Relaxed structures from a DFT study of gaseous SiF2(OH); name: difluoro(hydroxo)silicon

They can include metastable forms and fragments. An ion may have rearranged or come apart. Learned potentials proposed many of the starting structures.

The neutral form of SiF2(OH) (2 F, 1 H, 1 O and 1 Si atoms, doublet), relaxed in ωB97X-D3(BJ):
5
pbc="F F F"
Si 0.393 -0.176 -0.434
F 0.223 -1.757 -0.469
F -0.642 0.44 -1.484
O 0.013 0.278 1.087
H 0.013 1.215 1.3

The cation of SiF2(OH) (2 F, 1 H, 1 O and 1 Si atoms, charge +1, singlet), relaxed in ωB97X-D3(BJ):
5
pbc="F F F"
Si 0.018 -0.276 -0.351
F 0.422 -1.734 -0.561
F -0.45 0.506 -1.581
O 0.108 0.31 1.078
H -0.098 1.194 1.415

The anion of SiF2(OH) (2 F, 1 H, 1 O and 1 Si atoms, charge -1, singlet), relaxed in ωB97X-D3(BJ):
5
pbc="F F F"
Si -0.651 -0.618 -0.16
F 0.888 -1.293 -0.359
F -0.502 0.447 -1.467
O -0.268 0.486 1.1
H 0.533 0.978 0.886
